Relaxed structures from a DFT study of randomly placed O atoms on N sites in TaN (P-6m2); 2.9 per 100 lattice sites, or 6% of the N sites

They can include metastable forms, forms that only their symmetry keeps from distorting, and reference structures, such as a clean host or a free molecule. Many lattices were held, and may come from another functional. Learned potentials proposed many of the starting structures, and made any amorphous part.

A periodic cell (96 N, 6 O and 102 Ta atoms), relaxed in PBEsol with the lattice free:
204
Lattice="8.767 -0.0011 -8.6277 5.844 10.1228 5.7525 7.307 -7.5928 8.6279" pbc="T T T"
Ta 5.845 0.002 -5.748
Ta 8.768 0 -5.75
Ta 10.216 2.522 -5.734
N 8.771 -1.683 -4.313
N 11.688 -1.687 -4.318
N 7.308 0.844 -4.31
N 10.232 0.845 -4.312
N 8.768 3.368 -4.308
N 11.69 3.372 -4.312
Ta 10.229 -2.515 -2.897
Ta 13.136 -2.543 -2.901
Ta 5.846 -0.002 -2.873
Ta 8.771 0.002 -2.871
Ta 11.695 -0.001 -2.875
Ta 7.292 2.521 -2.886
Ta 10.245 2.522 -2.885
Ta 13.151 2.531 -2.871
Ta 11.684 5.06 -2.87
Ta 13.133 7.586 -2.857
N 13.144 -4.212 -1.441
N 5.849 -1.688 -1.438
N 8.783 -1.695 -1.437
N 11.699 -1.697 -1.438
O 14.608 -1.691 -1.443
N 4.384 0.841 -1.437
N 13.16 0.833 -1.436
N 7.313 0.852 -1.435
N 10.232 0.853 -1.434
N 5.857 3.365 -1.433
O 8.766 3.372 -1.432
N 11.677 3.369 -1.433
N 14.608 3.376 -1.437
N 10.216 5.897 -1.434
N 13.142 5.906 -1.436
N 11.686 8.437 -1.436
N 14.609 8.44 -1.44
Ta 16.073 -7.576 0.016
Ta 11.691 -5.082 -0.002
Ta 14.626 -5.068 -0.02
Ta 7.312 -2.533 -0.002
Ta 10.233 -2.518 0.017
Ta 13.133 -2.526 0
Ta 16.086 -2.544 0.015
Ta 2.92 0.001 -0.002
Ta 5.846 -0.003 0
Ta 8.772 0.001 0.003
Ta 11.695 -0.003 0.004
Ta 14.612 0.014 0.019
Ta 4.397 2.52 -0.015
Ta 7.293 2.52 0.023
Ta 10.243 2.521 0.024
Ta 13.15 2.53 0.003
Ta 16.071 2.53 -0.001
Ta 5.844 5.057 0.002
Ta 8.766 5.076 0.022
Ta 11.684 5.059 0.005
Ta 14.609 5.062 -0.002
Ta 10.226 7.593 0.003
Ta 13.148 7.593 0.004
Ta 16.071 7.592 -0.003
N 14.613 -6.733 1.438
N 10.243 -4.224 1.437
O 13.153 -4.222 1.441
N 16.076 -4.226 1.437
N 2.923 -1.686 1.434
N 5.848 -1.688 1.432
N 8.776 -1.688 1.437
N 11.7 -1.701 1.44
N 14.604 -1.701 1.437
N 17.539 -1.703 1.438
N 7.305 0.842 1.439
N 10.236 0.84 1.442
N 13.154 0.844 1.441
N 16.07 0.843 1.44
N 1.462 0.858 1.437
N 4.379 0.854 1.437
O 2.919 3.373 1.437
N 5.831 3.368 1.442
N 8.765 3.373 1.441
N 11.689 3.37 1.441
N 14.609 3.375 1.438
N 17.538 3.374 1.436
N 7.306 5.906 1.44
N 10.225 5.907 1.441
N 13.148 5.902 1.439
N 16.072 5.905 1.437
N 8.766 8.433 1.438
N 11.69 8.437 1.441
Ta 8.769 -5.063 2.875
Ta 11.676 -5.072 2.897
Ta 14.629 -5.071 2.896
Ta 4.386 -2.53 2.866
Ta 7.308 -2.532 2.871
Ta 10.233 -2.535 2.879
Ta 13.154 -2.517 2.899
Ta 16.072 -2.536 2.879
Ta 18.993 -2.516 2.895
Ta 2.924 0.004 2.873
Ta 5.846 -0.002 2.873
Ta 8.769 -0.002 2.878
Ta 11.692 -0.001 2.882
Ta 14.613 0 2.881
Ta 17.532 0.001 2.878
Ta 4.398 2.524 2.895
Ta 7.306 2.531 2.882
Ta 10.227 2.529 2.883
Ta 13.15 2.531 2.879
Ta 16.073 2.534 2.875
Ta 18.998 2.53 2.871
Ta 5.84 5.063 2.88
Ta 8.765 5.06 2.882
Ta 11.689 5.06 2.879
Ta 14.597 5.053 2.857
Ta 17.548 5.053 2.851
Ta 7.317 7.584 2.859
Ta 10.229 7.592 2.877
Ta 13.154 7.591 2.877
Ta 8.763 10.119 2.874
N 11.686 -6.751 4.315
N 7.31 -4.218 4.309
N 10.23 -4.224 4.316
N 13.152 -4.224 4.315
N 5.845 -1.689 4.312
N 8.77 -1.694 4.313
N 11.695 -1.689 4.318
N 14.614 -1.685 4.318
N 17.531 -1.684 4.317
N 4.389 0.846 4.314
N 7.304 0.844 4.315
N 10.227 0.84 4.316
N 13.152 0.844 4.316
N 16.075 0.848 4.314
N 19.005 0.844 4.315
N 5.843 3.375 4.317
N 8.765 3.375 4.317
N 11.688 3.373 4.315
N 14.615 3.386 4.313
N 17.532 3.389 4.313
N 20.468 3.37 4.311
N 4.379 5.92 4.316
N 7.299 5.917 4.314
N 10.23 5.904 4.314
N 13.165 5.901 4.314
O 16.073 5.902 4.309
O 5.84 8.438 4.312
N 8.754 8.434 4.313
Ta 5.845 -5.059 5.742
Ta 8.769 -5.063 5.747
Ta 7.321 -2.54 5.728
Ta 16.073 -2.515 5.743
Ta 5.846 0.015 5.734
Ta 10.229 7.592 5.749
Ta 11.691 -5.065 5.754
Ta 10.23 -2.534 5.751
Ta 13.154 -2.535 5.757
Ta 8.764 -0.003 5.752
Ta 11.689 -0.001 5.753
Ta 14.612 0.002 5.754
Ta 17.533 0.003 5.755
Ta 7.305 2.532 5.754
Ta 10.226 2.529 5.753
Ta 13.149 2.53 5.751
Ta 16.073 2.534 5.751
Ta 18.999 2.533 5.752
Ta 5.841 5.066 5.754
Ta 8.766 5.062 5.751
Ta 11.689 5.06 5.75
Ta 14.598 5.052 5.767
Ta 7.318 7.586 5.767
N 8.756 -6.756 7.187
N 7.302 -4.212 7.186
N 10.23 -4.222 7.192
N 8.755 -1.693 7.189
N 11.688 -1.69 7.191
N 14.619 -1.698 7.193
N 7.295 0.833 7.192
N 10.224 0.839 7.19
N 13.15 0.841 7.189
N 16.073 0.847 7.189
N 8.764 3.373 7.189
N 11.688 3.372 7.188
N 14.609 3.374 7.188
N 17.543 3.387 7.189
N 7.306 5.908 7.187
N 10.228 5.905 7.185
N 13.154 5.901 7.187
Ta 8.755 -5.071 8.608
Ta 10.228 -2.517 8.61
Ta 8.762 -0.003 8.627
Ta 11.688 -0.002 8.624
Ta 14.61 -0.001 8.626
Ta 10.227 2.529 8.623
Ta 13.149 2.529 8.622
Ta 16.072 2.529 8.627
Ta 8.766 5.062 8.62
Ta 11.689 5.061 8.62
N 11.676 -1.697 10.066
N 10.224 0.84 10.065
N 13.148 0.841 10.066
N 11.691 3.377 10.062
N 14.609 3.375 10.065
N 10.226 5.903 10.059
Ta 11.673 -0.008 11.486
Ta 13.15 2.546 11.482

A periodic cell (96 N, 6 O and 102 Ta atoms), relaxed in PBEsol with the lattice free:
204
Lattice="5.8452 -10.1226 2.8765 5.843 -0.0009 -11.5052 10.2234 7.5884 5.7523" pbc="T T T"
N 7.314 0.833 -10.068
Ta 10.228 -7.592 -8.624
Ta 8.763 -5.06 -8.629
Ta 7.288 -2.54 -8.615
Ta 10.238 -2.541 -8.611
Ta 5.847 -0.003 -8.629
Ta 8.763 0.014 -8.616
Ta 10.225 2.529 -8.633
N 8.766 -6.75 -7.191
N 11.689 -6.75 -7.187
N 7.295 -4.217 -7.194
N 10.226 -4.219 -7.188
N 13.15 -4.218 -7.186
N 5.841 -1.691 -7.192
N 8.762 -1.69 -7.195
N 11.683 -1.691 -7.191
N 7.307 0.844 -7.191
N 10.222 0.841 -7.196
N 13.145 0.841 -7.192
N 11.685 3.375 -7.194
Ta 10.23 -7.593 -5.752
Ta 13.149 -7.592 -5.751
Ta 8.76 -5.064 -5.754
Ta 14.609 -5.062 -5.75
Ta 7.301 -2.533 -5.756
Ta 10.222 -2.533 -5.752
Ta 13.149 -2.53 -5.751
Ta 16.074 -2.535 -5.751
Ta 2.922 0.001 -5.753
Ta 5.843 0 -5.754
Ta 8.764 -0.002 -5.756
Ta 11.67 -0.01 -5.774
Ta 14.621 -0.013 -5.772
Ta 7.305 2.53 -5.755
Ta 10.227 2.527 -5.757
Ta 13.145 2.543 -5.772
Ta 16.064 2.525 -5.753
Ta 11.687 -5.062 -5.749
Ta 11.686 5.061 -5.75
Ta 14.606 5.058 -5.75
N 10.23 -9.28 -4.313
N 8.755 -6.752 -4.315
N 14.611 -6.75 -4.315
N 11.687 -6.749 -4.314
N 7.292 -4.228 -4.313
N 10.221 -4.221 -4.313
N 13.147 -4.216 -4.313
N 16.07 -4.221 -4.312
N 18.992 -4.221 -4.314
N 5.844 -1.687 -4.317
N 8.756 -1.688 -4.315
N 11.689 -1.676 -4.314
N 14.606 -1.678 -4.316
N 17.534 -1.689 -4.312
N 4.383 0.843 -4.315
N 7.305 0.839 -4.316
N 10.237 0.837 -4.314
O 13.145 0.838 -4.322
N 16.055 0.836 -4.317
N 18.988 0.843 -4.312
N 8.77 3.373 -4.317
N 11.693 3.364 -4.316
N 14.593 3.359 -4.315
N 17.527 3.379 -4.317
N 13.147 5.902 -4.311
N 16.079 5.895 -4.315
Ta 7.318 -7.598 -2.858
Ta 10.229 -7.593 -2.876
Ta 5.827 -5.054 -2.876
Ta 8.775 -5.072 -2.892
Ta 11.686 -5.062 -2.877
Ta 14.609 -5.062 -2.878
Ta 4.385 -2.533 -2.881
Ta 7.302 -2.517 -2.894
Ta 10.219 -2.532 -2.876
Ta 13.145 -2.53 -2.879
Ta 16.071 -2.533 -2.876
Ta 18.994 -2.534 -2.871
Ta 2.922 -0.001 -2.88
Ta 5.843 0 -2.88
Ta 8.749 -0.01 -2.893
Ta 11.682 -0.024 -2.878
Ta 14.62 -0.012 -2.865
Ta 17.529 -0.002 -2.878
Ta 7.309 2.528 -2.881
Ta 10.228 2.542 -2.895
Ta 13.141 2.54 -2.863
Ta 16.061 2.523 -2.882
Ta 11.686 5.06 -2.877
Ta 14.604 5.057 -2.877
N 11.691 -6.75 -1.44
N 5.847 -6.737 -1.435
N 8.764 -6.739 -1.436
N 4.402 -4.22 -1.438
O 7.302 -4.217 -1.436
N 10.211 -4.221 -1.439
N 13.146 -4.217 -1.441
N 16.071 -4.218 -1.438
N 2.926 -1.69 -1.44
N 5.853 -1.7 -1.439
N 8.756 -1.687 -1.436
N 11.674 -1.678 -1.439
N 14.607 -1.69 -1.439
N 17.533 -1.69 -1.437
N 20.455 -1.693 -1.436
N 4.383 0.844 -1.441
N 7.316 0.839 -1.44
O 10.222 0.838 -1.435
N 13.13 0.832 -1.44
N 16.065 0.836 -1.438
N 8.779 3.364 -1.441
N 11.679 3.362 -1.437
N 14.601 3.37 -1.44
N 13.144 5.902 -1.437
Ta 7.305 -7.588 0.005
Ta 10.23 -7.593 -0.001
Ta 5.832 -5.071 0.025
Ta 8.779 -5.071 0.02
Ta 11.689 -5.063 -0.005
Ta 14.61 -5.061 -0.006
Ta 4.4 -2.541 -0.017
Ta 7.304 -2.516 0.019
Ta 10.22 -2.532 0
Ta 13.146 -2.535 -0.002
Ta 16.07 -2.53 0
Ta 18.993 -2.533 0.002
Ta 0.004 -0.001 0.003
Ta 2.922 0.015 -0.02
Ta 5.84 -0.002 -0.003
Ta 8.748 -0.009 0.018
Ta 11.697 -0.011 0.021
Ta 14.591 -0.012 -0.016
Ta 17.544 -0.012 -0.018
Ta 4.383 2.53 -0.002
Ta 7.307 2.531 -0.003
Ta 10.226 2.545 0.018
Ta 13.144 2.521 0.003
Ta 16.065 2.541 -0.02
Ta 8.779 5.053 -0.019
Ta 11.686 5.06 -0.001
Ta 14.604 5.057 -0.003
N 7.308 -9.277 1.437
N 11.69 -6.751 1.436
N 5.842 -6.746 1.444
N 8.769 -6.748 1.44
N 4.379 -4.209 1.441
N 7.306 -4.219 1.44
N 10.227 -4.224 1.439
N 13.15 -4.22 1.437
N 16.071 -4.218 1.437
O 2.922 -1.689 1.434
N 5.833 -1.69 1.439
N 8.76 -1.687 1.441
N 11.689 -1.689 1.439
N 14.608 -1.676 1.439
N 17.525 -1.676 1.44
N 4.374 0.835 1.433
N 7.3 0.841 1.436
N 10.225 0.841 1.438
N 13.158 0.833 1.442
O 16.063 0.839 1.435
N 5.847 3.383 1.435
N 8.764 3.386 1.437
N 11.687 3.37 1.44
N 14.613 3.355 1.438
N 10.213 5.9 1.437
N 13.146 5.899 1.435
Ta 7.306 -7.592 2.881
Ta 5.845 -5.061 2.885
Ta 8.766 -5.062 2.882
Ta 11.676 -5.072 2.859
Ta 7.305 -2.534 2.881
Ta 10.23 -2.536 2.881
Ta 13.148 -2.518 2.861
Ta 16.066 -2.53 2.877
Ta 5.84 -0.001 2.872
Ta 8.764 -0.001 2.877
Ta 11.685 -0.004 2.882
Ta 14.594 -0.011 2.898
Ta 7.303 2.531 2.872
Ta 10.225 2.527 2.878
Ta 13.149 2.524 2.879
Ta 8.778 5.052 2.892
Ta 11.688 5.058 2.872
N 8.767 -6.748 4.315
N 10.241 -4.223 4.316
O 13.148 -4.22 4.312
N 8.771 -1.691 4.315
N 11.697 -1.7 4.317
N 14.597 -1.697 4.318
N 17.53 -1.688 4.315
N 10.227 0.836 4.315
N 13.145 0.839 4.319
N 8.764 3.373 4.313
N 11.685 3.369 4.314
N 10.225 5.896 4.314
Ta 11.673 5.048 5.734
Ta 11.674 -5.07 5.769
Ta 13.148 -2.517 5.773
Ta 16.067 -2.535 5.754
Ta 11.687 -0.003 5.756
Ta 14.608 -0.002 5.761
Ta 13.145 2.53 5.756
N 14.608 -1.688 7.194

A periodic cell (96 N, 6 O and 102 Ta atoms), relaxed in PBEsol with the lattice free:
204
Lattice="-7.3027 7.5901 5.7512 -10.2302 -7.596 -2.8759 1.4588 -7.592 11.5027" pbc="T T T"
N -8.773 -6.759 -1.438
Ta -10.214 -7.588 -0.004
Ta -11.691 -5.053 0.01
Ta -8.771 -5.07 -0.003
Ta -5.848 -5.049 0.018
Ta -7.309 -2.535 -0.003
Ta -4.387 -2.534 -0.005
O -10.227 -9.281 1.44
N -11.696 -6.765 1.435
N -8.779 -6.768 1.44
N -5.851 -6.753 1.438
N -13.156 -4.234 1.435
N -10.234 -4.223 1.439
N -7.31 -4.225 1.439
N -4.389 -4.216 1.439
N -14.61 -1.693 1.436
N -11.685 -1.69 1.437
N -8.771 -1.691 1.436
N -5.851 -1.691 1.437
N -2.916 -1.679 1.433
N -4.368 0.836 1.434
O -1.457 0.841 1.426
Ta -8.754 -10.132 2.897
Ta -10.231 -7.577 2.899
Ta -7.309 -7.596 2.884
Ta -11.708 -5.076 2.86
Ta -8.756 -5.072 2.864
Ta -5.848 -5.065 2.881
Ta -2.924 -5.06 2.876
Ta -13.145 -2.533 2.874
Ta -10.229 -2.519 2.859
Ta -7.312 -2.536 2.876
Ta -4.387 -2.53 2.874
Ta -1.474 -2.537 2.855
Ta -14.623 -0.015 2.856
Ta -11.673 -0.012 2.859
Ta -8.766 -0.004 2.874
Ta -5.858 -0.013 2.854
Ta -2.919 -0.025 2.869
Ta -7.301 2.525 2.871
Ta -4.378 2.541 2.852
N -8.764 -11.808 4.315
N -10.229 -9.278 4.314
N -7.308 -9.282 4.317
N -5.849 -6.75 4.316
N -11.685 -6.743 4.319
N -8.775 -6.737 4.318
N -13.142 -4.219 4.314
O -10.235 -4.221 4.317
N -7.322 -4.223 4.315
N -4.388 -4.215 4.313
N -1.456 -4.202 4.311
N -14.603 -1.684 4.313
N -11.684 -1.688 4.315
N -8.778 -1.7 4.314
N -5.845 -1.68 4.312
N -2.917 -1.677 4.312
O -13.153 0.836 4.315
N -10.238 0.836 4.315
N -7.294 0.835 4.311
O -4.381 0.837 4.307
N -11.698 3.36 4.315
N -8.764 3.368 4.312
N -5.83 3.361 4.31
Ta -13.14 -7.605 5.742
Ta -14.611 -5.05 5.737
Ta -16.056 -2.543 5.734
Ta -7.301 2.527 5.745
Ta -8.763 5.059 5.743
Ta -5.84 5.06 5.744
Ta -8.768 -10.123 5.757
Ta -5.847 -10.124 5.756
Ta -10.229 -7.593 5.761
Ta -7.307 -7.594 5.759
Ta -4.386 -7.593 5.753
Ta -11.707 -5.074 5.776
Ta -8.757 -5.072 5.775
Ta -5.847 -5.062 5.754
Ta -2.924 -5.06 5.75
Ta -13.147 -2.532 5.755
Ta -10.229 -2.518 5.772
Ta -7.311 -2.535 5.753
Ta -4.387 -2.53 5.751
Ta -1.473 -2.539 5.769
Ta -14.627 -0.017 5.77
Ta -11.675 -0.011 5.771
Ta -8.767 -0.003 5.752
Ta -5.858 -0.011 5.765
Ta -2.906 -0.01 5.769
Ta -10.229 2.526 5.75
Ta -4.381 2.544 5.764
N -8.771 -11.812 7.189
N -10.229 -9.28 7.191
N -7.309 -9.282 7.192
N -4.387 -9.281 7.189
N -11.706 -6.754 7.194
N -8.768 -6.75 7.194
N -5.847 -6.749 7.191
N -2.924 -6.747 7.185
N -13.161 -4.231 7.192
N -10.233 -4.222 7.191
N -7.308 -4.222 7.191
N -4.385 -4.214 7.188
N -1.462 -4.214 7.187
N -14.624 -1.694 7.192
N -11.687 -1.689 7.193
N -8.772 -1.688 7.191
N -5.852 -1.687 7.188
N -2.917 -1.686 7.191
N -10.227 0.839 7.191
N -7.306 0.839 7.187
N -4.381 0.843 7.189
N -8.765 3.374 7.186
N -5.832 3.381 7.186
N -7.304 5.913 7.186
Ta -7.31 -12.661 8.625
Ta -10.23 -12.642 8.603
Ta -11.689 -10.126 8.626
Ta -8.769 -10.127 8.627
Ta -5.848 -10.126 8.627
Ta -13.139 -7.605 8.648
Ta -10.229 -7.596 8.632
Ta -7.307 -7.595 8.63
Ta -4.386 -7.593 8.624
Ta -1.464 -7.593 8.619
Ta -11.692 -5.066 8.634
Ta -8.769 -5.064 8.634
Ta -5.845 -5.062 8.628
Ta -2.924 -5.061 8.622
Ta -0.001 -5.062 8.624
Ta -14.612 -5.049 8.648
Ta -13.15 -2.534 8.635
Ta -10.229 -2.535 8.634
Ta -7.308 -2.533 8.63
Ta -4.385 -2.529 8.629
Ta -1.459 -2.528 8.631
Ta -11.689 -0.002 8.633
Ta -8.767 -0.001 8.629
Ta -5.858 -0.008 8.613
Ta -7.301 2.533 8.626
N -8.779 -11.826 10.063
N -5.844 -11.825 10.066
N -13.147 -9.285 10.064
N -10.229 -9.284 10.065
N -7.309 -9.286 10.065
N -4.388 -9.283 10.063
N -14.612 -6.753 10.062
N -11.69 -6.756 10.067
N -8.769 -6.752 10.067
N -5.846 -6.751 10.064
N -2.924 -6.753 10.059
N -0.001 -6.75 10.062
N -13.153 -4.22 10.068
N -10.231 -4.222 10.068
N -7.306 -4.219 10.066
N -4.382 -4.216 10.063
N -1.459 -4.214 10.061
N -11.69 -1.69 10.067
N -8.768 -1.689 10.065
N -5.842 -1.675 10.065
N -2.925 -1.674 10.066
N -10.226 0.845 10.064
N -7.292 0.844 10.063
O -4.384 0.846 10.07
N -5.835 3.38 10.063
Ta -11.69 -10.127 11.498
Ta -8.769 -10.129 11.498
Ta -13.15 -7.597 11.502
Ta -10.229 -7.595 11.501
Ta -7.307 -7.596 11.5
Ta -4.385 -7.595 11.495
Ta -1.478 -7.602 11.474
Ta -14.611 -5.067 11.504
Ta -11.69 -5.066 11.505
Ta -8.767 -5.065 11.504
Ta -5.844 -5.063 11.5
Ta -2.92 -5.064 11.495
Ta -10.229 -2.534 11.504
Ta -7.307 -2.534 11.502
Ta -4.383 -2.529 11.501
Ta -8.767 -0.001 11.5
Ta -5.859 -0.009 11.519
Ta -7.301 2.532 11.502
N -14.612 -6.762 12.939
N -11.691 -6.755 12.945
N -8.767 -6.756 12.941
N -5.844 -6.756 12.939
N -13.151 -4.222 12.943
N -10.232 -4.221 12.942
N -7.305 -4.224 12.941
N -4.377 -4.219 12.937
N -1.453 -4.226 12.937
N -8.768 -1.691 12.939
N -5.846 -1.689 12.939
N -7.305 0.842 12.936
Ta -11.691 -5.051 14.362
Ta -8.77 -5.067 14.378
Ta -10.23 -2.535 14.376
Ta -7.307 -2.537 14.373
Ta -4.381 -2.535 14.374
Ta -5.845 -0.003 14.373
N -8.771 -1.692 15.811
N -5.839 -1.692 15.811
Ta -5.83 -0.013 17.228
